Relaxed surfaces of LuMoP3O12 (R3c)

Miller indices refer to the conventional cell with roughly a = 8.8 Å, c = 22.9 Å. A slab's termination, or an adsorbate's site, needn't be the most stable one. Unless it was free, the lattice is the bulk crystal's, which may come from another functional.

A (01-12) slab (4 Lu, 4 Mo, 48 O and 12 P atoms), relaxed in r2SCAN with the first 24 atoms held:
68
Lattice="8.7422 0 0 0 9.168 0 0 0 27.7523" pbc="T T F"
O 2.907 1.298 11.915
O 3.152 4.001 11.885
O 1.464 5.882 11.915
O 1.219 8.585 11.885
Mo 4.371 2.575 12.068
Mo 0 7.159 12.068
O 5.793 3.808 12.178
O 7.321 8.392 12.178
O 5.602 1.075 12.252
O 7.512 5.659 12.252
P 7.342 4.095 12.421
P 5.772 8.679 12.421
O 7.66 3.667 13.812
O 5.453 8.251 13.812
O 4.169 2.646 13.94
O 0.202 7.23 13.94
O 1.986 2.805 15.119
O 2.385 7.389 15.119
P 3.355 2.231 15.246
P 1.016 6.815 15.246
O 3.39 0.755 15.34
O 0.981 5.339 15.34
Lu 0 3.452 15.669
Lu 4.371 8.036 15.669
O 4.48 2.69 7.789
O 8.633 7.274 7.789
O 5.114 0.426 8.769
P 5.266 1.935 8.788
O 8 5.01 8.769
P 7.847 6.519 8.788
O 6.74 2.293 8.918
O 6.373 6.877 8.918
Lu 8.651 3.074 9.414
Lu 4.462 7.658 9.414
O 1.634 4.257 9.943
O 2.737 8.841 9.943
O 0.944 1.371 10.311
O 4.645 2.402 10.268
O 3.428 5.955 10.311
O 8.468 6.986 10.268
P 1.962 0.47 10.935
P 2.409 5.054 10.935
O 8.115 3.361 11.387
O 4.998 7.945 11.387
O 5.99 0.119 16.39
O 4.182 2.975 16.412
O 7.123 4.703 16.39
O 0.189 7.559 16.412
O 7.833 1.778 16.762
O 5.28 6.362 16.762
P 6.802 0.885 17.369
P 6.311 5.469 17.369
O 0.737 3.804 17.754
O 3.634 8.388 17.754
Mo 4.329 2.975 18.239
Mo 0.043 7.559 18.239
O 5.804 1.738 18.291
O 5.588 4.425 18.33
O 7.309 6.322 18.291
O 7.525 9.009 18.33
O 3.151 1.535 18.567
O 2.989 4.2 18.645
O 1.22 6.119 18.567
O 1.382 8.784 18.645
P 1.386 4.513 18.889
P 2.985 9.097 18.889
O 1.067 4.297 20.295
O 3.304 8.881 20.295

A (11-20) slab (6 Lu, 6 Mo, 72 O and 18 P atoms), relaxed in r2SCAN with the first 46 atoms held:
102
Lattice="9.168 0 0 0.8319 12.6406 0 0 0 29.8814" pbc="T T F"
O 7.976 4.557 11.991
P 3.679 4.801 11.97
O 5.882 10.614 12.033
O 4.306 8.654 12.198
P 9.648 9.651 12.524
O 1.973 1.178 12.555
O 6.557 1.178 12.955
P 5.064 9.651 12.987
O 8.89 8.654 13.313
O 3.392 4.557 13.519
P 8.263 4.801 13.54
O 1.298 10.614 13.477
O 0.659 4.631 13.71
O 4.001 10.585 13.722
P 1.399 1.306 13.924
O 7.835 6.191 13.859
O 9.091 1.399 13.959
O 5.941 9.063 14.037
O 7.538 3.753 14.294
O 1.814 -0.001 14.738
O 2.055 2.515 14.708
Lu 7.204 1.728 14.941
Mo 2.159 4.447 14.941
Lu 7.62 8.048 14.941
Mo 2.575 10.767 14.941
O 2.23 6.32 15.143
O 2.471 8.835 15.174
O 7.954 10.073 15.587
O 5.525 2.742 15.844
O 9.507 7.719 15.922
P 1.815 7.626 15.957
O 8.251 12.512 16.023
O 3.585 4.264 16.16
O 1.075 10.952 16.171
P 8.679 11.121 16.341
O 0.882 4.294 16.404
O 3.808 10.877 16.362
O 8.474 2.334 16.569
P 4.648 3.331 16.895
O 6.973 7.498 16.926
O 2.389 7.498 17.326
P 9.232 3.331 17.358
O 3.89 2.334 17.684
O 5.466 4.294 17.848
O 8.392 10.877 17.89
P 4.095 11.121 17.911
O 8.409 0.483 7.802
O 2.537 12.116 7.895
P 0.486 0.427 8.535
O 7.406 7.433 8.577
O 7.122 10.705 8.998
O 1.171 1.673 9.083
O 7.146 4.392 9.066
O 2.927 9.944 9.312
P 2.805 11.429 9.326
O 5.006 7.88 9.48
P 6.485 7.614 9.694
O 1.364 11.987 9.827
O 3.88 12.183 10.068
Lu 3.162 8.148 10.559
Lu 2.647 1.681 10.668
Mo 6.724 4.458 10.669
O 6.489 6.326 10.68
O 7.006 8.772 10.696
Mo 7.207 10.675 10.653
O 6.733 2.483 10.786
O 7.238 12.604 10.774
O 2.836 3.792 11.209
O 4.585 1.502 11.404
P 6.061 1.289 11.547
O 3.36 6.206 11.572
O 1.468 8.989 11.589
O 8.796 10.633 11.667
O 5.155 4.409 11.801
O 5.571 10.729 18.081
O 8.381 4.313 18.214
O 1.052 2.668 18.292
P 6.477 7.609 18.335
O 3.776 12.527 18.309
O 5.001 7.822 18.477
O 3.252 10.112 18.672
O 6.822 6.284 19.107
O 7.148 8.804 19.095
O 6.073 0.006 19.202
O 6.59 2.452 19.185
Mo 6.791 4.355 19.228
Lu 3.063 8.002 19.214
Mo 7.14 10.778 19.213
Lu 2.747 1.827 19.323
O 3.464 5.863 19.814
O 0.948 5.666 20.054
P 6.069 1.294 20.187
O 4.59 1.56 20.402
O 2.511 3.624 20.569
P 2.389 5.109 20.555
O 1.587 7.993 20.799
O 7.562 10.713 20.816
O 6.706 4.385 20.883
O 6.99 1.112 21.305
P 0.902 6.747 21.346
O 2.121 5.796 21.986
O 8.825 6.803 22.079

A (01-12) slab (4 Lu, 4 Mo, 48 O and 12 P atoms), relaxed in r2SCAN with the first 24 atoms held:
68
Lattice="8.7422 0 0 0 9.168 0 0 0 27.8806" pbc="T T F"
O 5.835 0.882 11.915
O 5.59 3.585 11.885
O 7.278 5.466 11.915
O 7.523 8.169 11.885
Mo 4.371 2.159 12.068
Mo 0 6.743 12.068
O 2.95 3.392 12.178
O 1.421 7.976 12.178
O 3.141 0.659 12.252
O 1.23 5.243 12.252
P 1.401 3.679 12.421
P 2.97 8.263 12.421
O 1.082 3.251 13.812
O 3.289 7.835 13.812
O 4.574 2.23 13.94
O 8.54 6.814 13.94
O 6.756 2.389 15.119
O 6.357 6.973 15.119
P 5.388 1.815 15.246
P 7.726 6.399 15.246
O 5.353 0.339 15.34
O 7.761 4.923 15.34
Lu 0 3.036 15.669
Lu 4.371 7.62 15.669
O 4.234 2.193 7.753
O 0.67 4.522 8.413
O 2.508 6.257 8.696
P 3.453 1.492 8.781
O 3.539 9.126 8.795
O 1.963 1.866 8.906
P 1.169 5.754 9.037
Lu 0.052 2.534 9.431
Lu 4.367 7.305 9.45
O 7.157 3.855 9.942
O 6.049 8.449 9.92
O 0.299 6.542 9.954
O 4.085 1.965 10.242
O 7.823 0.922 10.329
O 5.344 5.529 10.273
P 6.34 4.622 10.941
P 6.78 0.058 10.976
O 0.658 3.023 11.307
O 3.686 7.503 11.346
O 4.536 2.58 16.332
O 1.654 4.233 16.276
O 8.544 7.098 16.322
O 2.729 8.871 16.268
O 0.869 1.315 16.601
O 3.467 5.897 16.593
P 1.892 0.439 17.258
P 2.401 5.073 17.256
O 7.996 3.361 17.7
O 4.989 7.978 17.735
O 2.892 1.357 18.132
Mo 4.371 2.568 18.181
O 3.159 4.008 18.21
O 1.479 5.888 18.184
O 1.226 8.638 18.271
O 7.419 5.69 18.367
O 5.507 1.141 18.492
O 5.723 3.771 18.526
Mo 8.722 7.162 18.518
O 7.291 8.455 18.458
P 7.323 4.17 18.772
P 5.768 8.677 18.805
O 7.607 3.906 20.187
O 0.129 7.028 20.159
O 5.44 8.517 20.224

A (10-11) slab (4 Lu, 4 Mo, 48 O and 12 P atoms), relaxed in r2SCAN with the first 27 atoms held:
68
Lattice="8.7422 0 0 -4.3711 8.0589 0 0 0 29.436" pbc="T T F"
P 3.355 7.58 12.166
O 1.219 3.198 12.288
O -0.233 0.876 12.402
O 5.018 2.405 12.465
P 5.772 3.676 12.547
O -1.421 3.308 12.621
O 3.467 0.364 13.417
O 3.39 6.737 13.382
Mo 0 2.457 13.519
O 5.453 4.502 13.746
O 1.464 1.544 14.427
O -2.743 7.088 14.446
P 2.417 0.281 14.47
O 0.202 3.969 14.626
O 7.512 1.67 14.81
Lu 4.371 5.825 15.066
O 2.385 4.992 15.232
P 1.016 4.736 15.761
O 3.152 0.354 15.883
O 0.233 6.091 15.998
P 7.342 0.832 16.142
O 3.724 7.62 16.06
O 5.793 0.464 16.216
O 0.981 3.893 16.977
O 5.275 5.579 17.012
Mo 0 7.671 17.114
O 7.66 1.658 17.341
O -1.173 6.363 7.599
O 2.174 0.592 8.331
P -1.905 7.253 8.622
O 2.516 5.975 8.831
O -3.327 6.464 8.875
O 4.605 3.977 8.956
Lu 0.009 5.257 8.979
O -1.61 3.869 9.063
P 5.86 3.382 9.688
Mo 3.947 5.633 9.701
O 5.684 1.937 9.939
O 1.055 3.636 9.855
O -0.98 6.983 9.932
O 2.792 2.012 10.775
P 2.041 3.288 10.944
O 4.22 6.914 11.031
O 5.734 4.342 11.073
O 3.009 4.529 11.063
Lu 4.359 0.687 11.442
O 1.963 7.813 11.617
O -1.46 6.741 17.964
P -2.443 5.542 18.108
O -1.74 4.229 18.206
O 4.045 1.018 18.282
O 1.191 6.838 18.291
Lu -0.012 3.013 18.705
O 1.764 1.801 18.931
O 2.953 5.387 19.266
P 3.106 1.481 19.53
O 5.572 5.806 19.495
O 0.593 4.86 19.733
P 1.524 6.043 19.655
O 3.767 2.9 19.868
Mo 4.317 4.625 20.299
O 3.246 0.528 20.628
O -0.855 2.218 20.589
O 1.666 7.006 20.748
O 5.94 3.683 21.093
P 6.881 2.623 21.605
O 3.782 5.152 21.766
O 6.801 2.135 22.962

A (10-10) slab (10 Lu, 10 Mo, 120 O and 30 P atoms), relaxed in r2SCAN with the first 58 atoms held:
170
Lattice="8.7422 0 0 0 22.9607 0 0 0 27.5619" pbc="T T F"
P 1.016 5.714 11.48
P 7.726 17.194 11.48
O 5.835 10.754 11.736
O 2.907 22.234 11.736
O 7.66 2.295 12.016
O 1.082 13.776 12.016
O 0.233 6.927 12.129
O 3.141 10.754 12.14
O 8.509 18.407 12.129
O 5.602 22.234 12.14
O 0.981 4.532 12.371
O 7.761 16.013 12.371
O 4.169 1.514 12.685
O 3.724 8.359 12.667
O 7.523 9.168 12.747
O 4.574 12.994 12.685
O 5.018 19.839 12.667
O 1.219 20.648 12.747
O 5.275 6.122 12.932
O 3.467 17.603 12.932
O 1.421 9.168 13.097
P 2.97 9.541 13.143
O 7.321 20.648 13.097
P 5.772 21.021 13.143
O 7.114 4.532 13.491
O 1.628 16.013 13.491
O 1.986 2.295 13.581
O 6.756 13.776 13.581
Lu 0 3.138 13.684
Mo 0 8.078 13.684
Lu 0 14.619 13.684
Mo 0 19.558 13.684
P 6.325 5.714 13.906
P 2.417 17.194 13.906
P 3.355 1.887 14.004
P 5.388 13.367 14.004
O 7.278 6.927 14.26
O 1.464 18.407 14.26
O 3.289 9.949 14.54
O 5.453 21.429 14.54
O 4.138 3.1 14.652
O 1.23 6.927 14.664
O 4.604 14.58 14.652
O 7.512 18.407 14.664
O 3.39 0.706 14.895
O 5.353 12.186 14.895
O 0.647 4.532 15.191
O 8.54 9.168 15.209
O 8.095 16.013 15.191
O 0.202 20.648 15.209
O 5.59 5.341 15.27
O 3.152 16.821 15.27
O 7.838 2.295 15.456
O 0.904 13.776 15.456
O 2.95 5.341 15.621
O 5.793 16.821 15.621
P 1.401 5.714 15.667
P 7.342 17.194 15.667
O 4.759 5.48 7.082
O 3.983 16.961 7.082
O 0.601 4.202 7.384
O 8.141 15.682 7.384
O 4.381 9.562 7.606
O 4.362 21.043 7.606
O 3.213 2.608 7.994
O 5.53 14.088 7.994
O 7.054 5.044 8.134
O 1.688 16.524 8.134
O 1.371 0.807 8.347
P 5.578 5.352 8.267
O 7.371 12.287 8.347
P 3.164 16.832 8.267
O 1.98 9.998 8.431
O 6.763 21.478 8.431
P 3.434 9.557 8.726
P 5.308 21.037 8.726
P 2.299 1.89 8.877
Mo 8.705 4.105 8.911
Lu 0.093 10.796 8.858
P 6.443 13.37 8.877
Mo 0.038 15.585 8.911
Lu 8.649 22.276 8.858
O 7.369 2.873 9.492
O 1.373 14.353 9.492
O 1.237 2.951 9.58
O 7.505 14.431 9.58
O 5.15 5.554 9.671
O 3.428 8.386 9.685
O 3.979 10.824 9.722
O 3.592 17.034 9.671
O 5.314 19.866 9.685
O 4.764 22.304 9.722
O 0.222 5.509 10.103
O 8.52 16.989 10.103
O 7.862 0.559 10.247
O 3.025 1.363 10.176
O 0.88 12.04 10.247
O 5.717 12.843 10.176
O 7.812 9.924 10.4
O 0.93 21.404 10.4
O 5.671 1.664 10.636
O 3.072 13.144 10.636
P 7.203 1.838 10.677
P 1.539 13.318 10.677
O 6.024 8.323 10.942
O 2.719 19.803 10.942
Mo 4.349 0.4 11.128
O 2.39 6.121 11.084
Lu 4.318 7.019 11.131
Mo 4.393 11.88 11.128
O 6.353 17.601 11.084
Lu 4.425 18.499 11.131
P 6.756 9.528 11.403
P 1.986 21.008 11.403
O 6.271 9.893 16.134
O 2.471 21.373 16.134
Mo 4.374 4.248 16.234
Lu 4.304 10.873 16.218
Mo 4.369 15.729 16.234
Lu 4.439 22.354 16.218
O 6.295 0.508 16.289
O 2.447 11.988 16.289
P 6.83 1.897 16.478
P 7.603 9.338 16.487
P 1.912 13.378 16.478
P 1.139 20.819 16.487
O 5.747 2.948 16.681
O 2.995 14.428 16.681
O 3.142 3.093 17.135
O 1.108 6.209 17.051
O 5.6 14.574 17.135
O 7.634 17.69 17.051
O 7.532 8.017 17.191
O 1.21 19.497 17.191
O 8.446 10.321 17.377
O 0.296 21.802 17.377
O 1.499 1.28 17.565
O 3.115 9.333 17.612
O 7.243 12.761 17.565
O 5.627 20.814 17.612
O 3.899 0.774 17.816
O 4.926 5.09 17.751
O 4.843 12.255 17.816
O 3.816 16.571 17.751
O 7.578 1.841 17.921
O 1.164 13.322 17.921
O 7.451 4.775 17.99
O 1.291 16.255 17.99
P 2.953 1.897 18.155
P 5.79 13.378 18.155
Mo 0.049 0.526 18.351
Mo 8.693 12.007 18.351
Lu 8.349 6.645 18.508
P 1.964 9.449 18.526
Lu 0.393 18.126 18.508
P 6.778 20.93 18.526
P 6.192 4.928 18.888
P 2.55 16.408 18.888
O 1.217 8.281 19.038
O 1.602 10.804 19.031
O 7.525 19.762 19.038
O 7.14 22.284 19.031
O 2.719 2.345 19.523
O 6.414 6.335 19.478
O 6.023 13.825 19.523
O 2.328 17.815 19.478
O 5.769 3.809 19.729
O 2.973 15.289 19.729
O 0.515 0.662 19.927
O 8.227 12.142 19.927
